Relaxed structures: Fm-3m Rh(111) on Fm-3m Cs2SnCl6(111)

7 cells of Rh(111) on 1 of Cs2SnCl6(111), with [3-1-2] along [10-1]; the film is strained by +2.5% and +2.5% in the plane and −1.2% along its normal. The learned potential PET-MAD placed the film on the substrate, for up to three pairs of terminations. DFT then relaxed up to 6 Å on each side of the interface, with the rest of the substrate held and the rest of the film rigid, and the same atoms of each slab alone.

The interface (Cl24Cs8Rh42Sn4), relaxed in r2SCAN+rVV10:
78
Lattice="7.2744 0 0 -3.6372 6.2998 0 0 0 48" pbc="T T F"
Cl 1.733 1.007 6.685
Cl 5.534 1.004 6.688
Cs -0.001 4.2 6.671
Cl 3.634 4.295 6.683
Sn 7.271 0.001 8.085
Cl -0.002 1.998 9.518
Cl -1.909 5.303 9.517
Cl 1.906 5.302 9.518
Cs 3.64 2.105 9.618
Cs 0 0 12.589
Cl 3.637 0.098 12.659
Cl 1.904 3.101 12.659
Cl 5.371 3.101 12.659
Sn 3.637 2.1 14.074
Cl 1.904 1.099 15.49
Cl 5.371 1.099 15.49
Cl 3.637 4.102 15.49
Cs 0 4.2 15.559
Cs 3.637 2.1 18.529
Cl 0 2.198 18.598
Cl -1.734 5.201 18.598
Cl 1.734 5.201 18.598
Sn 0 4.2 20.014
Cl -1.734 3.199 21.429
Cl 1.734 3.199 21.429
Cl 0 6.202 21.429
Cs 0 0 21.498
Cs 0.016 4.194 24.417
Cl 1.788 1.03 24.544
Cl 3.628 4.204 24.533
Cl 5.495 1.012 24.712
Sn -3.594 6.227 26.053
Cs 3.543 2.135 27.309
Cl 1.599 4.962 28.167
Cl -0.432 2.018 28.578
Cl -1.707 5.582 28.78
Rh 3.006 0.54 30.636
Rh 5.581 1.445 30.611
Rh 0.895 2.361 30.626
Rh 1.457 5.022 30.56
Rh 3.479 3.204 30.684
Rh -1.186 4.108 30.67
Rh -3.279 5.897 30.656
Rh 4.029 1.684 32.71
Rh 1.913 3.513 32.728
Rh 2.475 6.206 32.717
Rh 1.419 0.835 32.759
Rh -0.673 2.646 32.753
Rh 4.53 4.426 32.78
Rh -0.113 5.322 32.751
Rh 4.533 0.234 34.892
Rh -0.138 1.121 34.895
Rh 2.456 2.026 34.893
Rh 5.057 2.928 34.896
Rh 0.387 3.83 34.883
Rh 2.977 4.727 34.896
Rh -1.702 5.632 34.892
Rh 2.977 0.524 37.07
Rh 5.574 1.424 37.07
Rh 0.898 2.324 37.07
Rh 3.496 3.224 37.07
Rh -1.18 4.124 37.07
Rh 1.418 5.024 37.07
Rh -3.259 5.924 37.07
Rh 1.42 0.818 39.209
Rh 4.018 1.718 39.209
Rh -0.659 2.619 39.209
Rh 1.939 3.518 39.209
Rh 4.537 4.418 39.209
Rh -0.139 5.318 39.209
Rh 2.459 6.218 39.209
Rh 4.54 0.22 41.308
Rh -0.137 1.12 41.308
Rh 2.461 2.02 41.308
Rh 5.059 2.92 41.308
Rh 0.383 3.82 41.308
Rh 2.981 4.72 41.308
Rh -1.696 5.62 41.308

The strained slab of Fm-3m Rh(111) alone (Rh42), relaxed in r2SCAN+rVV10:
42
Lattice="7.2744 0 0 -3.6372 6.2998 0 0 0 24" pbc="T T F"
Rh 2.98 0.523 6.673
Rh 5.578 1.421 6.674
Rh 0.902 2.322 6.673
Rh 3.5 3.221 6.674
Rh -1.176 4.121 6.674
Rh 1.422 5.021 6.673
Rh -3.256 5.92 6.673
Rh 1.419 0.823 8.771
Rh 4.016 1.723 8.772
Rh -0.659 2.623 8.771
Rh 1.938 3.523 8.772
Rh 4.537 4.424 8.771
Rh -0.14 5.323 8.77
Rh 2.458 6.223 8.772
Rh 4.539 0.224 10.909
Rh -0.139 1.125 10.909
Rh 2.46 2.025 10.909
Rh 5.056 2.924 10.909
Rh 0.381 3.825 10.909
Rh 2.979 4.724 10.909
Rh -1.697 5.625 10.909
Rh 2.978 0.527 13.089
Rh 5.576 1.427 13.089
Rh 0.899 2.327 13.089
Rh 3.497 3.227 13.089
Rh -1.179 4.127 13.089
Rh 1.419 5.027 13.089
Rh -3.257 5.927 13.089
Rh 1.421 0.822 15.228
Rh 4.019 1.722 15.228
Rh -0.657 2.622 15.228
Rh 1.941 3.522 15.228
Rh 4.539 4.422 15.228
Rh -0.138 5.322 15.228
Rh 2.46 6.222 15.228
Rh 4.541 0.223 17.327
Rh -0.135 1.123 17.327
Rh 2.463 2.023 17.327
Rh 5.061 2.923 17.327
Rh 0.384 3.823 17.327
Rh 2.982 4.723 17.327
Rh -1.694 5.623 17.327
